Relaxed surfaces of HfZr3C2 (P-3m1)

Miller indices refer to the conventional cell with roughly a = 6.6 Å, c = 5.4 Å. A slab's termination, or an adsorbate's site, needn't be the most stable one. Unless it was free, the lattice is the bulk crystal's, which may come from another functional.

A (0001) slab with H added as an adsorbate (C8HHf4Zr12, net moment 0.6 μB), relaxed in r2SCAN with the first 12 atoms held:
25
Lattice="6.6205 0 0 -3.3102 5.7335 0 0 0 22.982" pbc="T T F"
Zr 1.643 0.949 6.3
Zr 4.977 0.949 6.3
Zr 3.31 3.836 6.3
Hf 0 3.822 6.364
C 0 0 7.527
C 3.31 0 7.509
C -1.655 2.867 7.509
C 1.655 2.867 7.509
Zr 0 1.906 8.85
Hf 3.31 1.911 8.783
Zr -1.66 4.78 8.85
Zr 1.66 4.78 8.85
Zr 1.656 1.043 11.646
Zr 4.964 1.043 11.646
Zr 3.31 3.928 11.626
Hf 0 3.927 11.709
C 0 0.098 12.954
C 3.31 0.096 12.966
C -1.654 2.964 12.961
C 1.654 2.964 12.961
Hf 3.31 2.033 14.121
Zr 0 1.995 14.176
Zr -1.68 4.869 14.186
Zr 1.68 4.869 14.186
H 3.31 3.859 15.19

A (0001) slab with H added as an adsorbate (C8HHf4Zr12, net moment 0.7 μB), relaxed in r2SCAN with the first 12 atoms held:
25
Lattice="6.6205 0 0 -3.3102 5.7335 0 0 0 22.982" pbc="T T F"
Zr 1.643 0.949 6.3
Zr 4.977 0.949 6.3
Zr 3.31 3.836 6.3
Hf 0 3.822 6.364
C 0 0 7.527
C 3.31 0 7.509
C -1.655 2.867 7.509
C 1.655 2.867 7.509
Zr 0 1.906 8.85
Hf 3.31 1.911 8.783
Zr -1.66 4.78 8.85
Zr 1.66 4.78 8.85
Zr 1.642 1.043 11.648
Zr 4.978 1.043 11.648
Zr 3.31 3.937 11.646
Hf 0 3.921 11.695
C 0 0.098 12.955
C 3.31 0.097 12.97
C -1.654 2.964 12.966
C 1.654 2.964 12.966
Hf 3.31 2.01 14.11
Zr 0 2.016 14.19
Zr -1.649 4.87 14.191
Zr 1.649 4.87 14.191
H 0 3.919 15.232

A (0001) slab with N added as an adsorbate (C8Hf4NZr12, net moment 1.9 μB), relaxed in r2SCAN with the first 12 atoms held:
25
Lattice="6.6205 0 0 -3.3102 5.7335 0 0 0 22.982" pbc="T T F"
Zr 1.643 0.949 6.3
Zr 4.977 0.949 6.3
Zr 3.31 3.836 6.3
Hf 0 3.822 6.364
C 0 0 7.527
C 3.31 0 7.509
C -1.655 2.867 7.509
C 1.655 2.867 7.509
Zr 0 1.906 8.85
Hf 3.31 1.911 8.783
Zr -1.66 4.78 8.85
Zr 1.66 4.78 8.85
Zr 1.642 0.94 11.562
Zr 4.959 0.965 11.638
Zr 3.323 3.8 11.639
Hf -0.033 3.796 11.701
C 1.644 2.856 12.934
C 4.96 2.856 12.949
C -0.008 5.718 12.935
C 3.301 5.72 12.937
Zr 1.654 4.769 14.132
Hf 3.208 1.844 14.191
Zr 0.082 1.841 14.264
Zr -1.668 4.872 14.265
N 1.686 0.965 15.271

A (0001) slab with N added as an adsorbate (C8Hf4NZr12, net moment 1.7 μB), relaxed in r2SCAN with the first 12 atoms held:
25
Lattice="6.6205 0 0 -3.3102 5.7335 0 0 0 22.982" pbc="T T F"
Zr 1.643 0.949 6.3
Zr 4.977 0.949 6.3
Zr 3.31 3.836 6.3
Hf 0 3.822 6.364
C 0 0 7.527
C 3.31 0 7.509
C -1.655 2.867 7.509
C 1.655 2.867 7.509
Zr 0 1.906 8.85
Hf 3.31 1.911 8.783
Zr -1.66 4.78 8.85
Zr 1.66 4.78 8.85
Zr 1.632 0.956 11.635
Zr 4.988 0.956 11.635
Hf 0 3.837 11.62
Zr 3.31 3.863 11.634
C 0 0.014 12.946
C 3.31 0.013 12.935
C -1.652 2.883 12.935
C 1.652 2.883 12.935
Hf 3.31 1.927 14.068
Zr 0 2.025 14.264
Zr -1.57 4.744 14.264
Zr 1.57 4.744 14.264
N 0 3.838 15.291
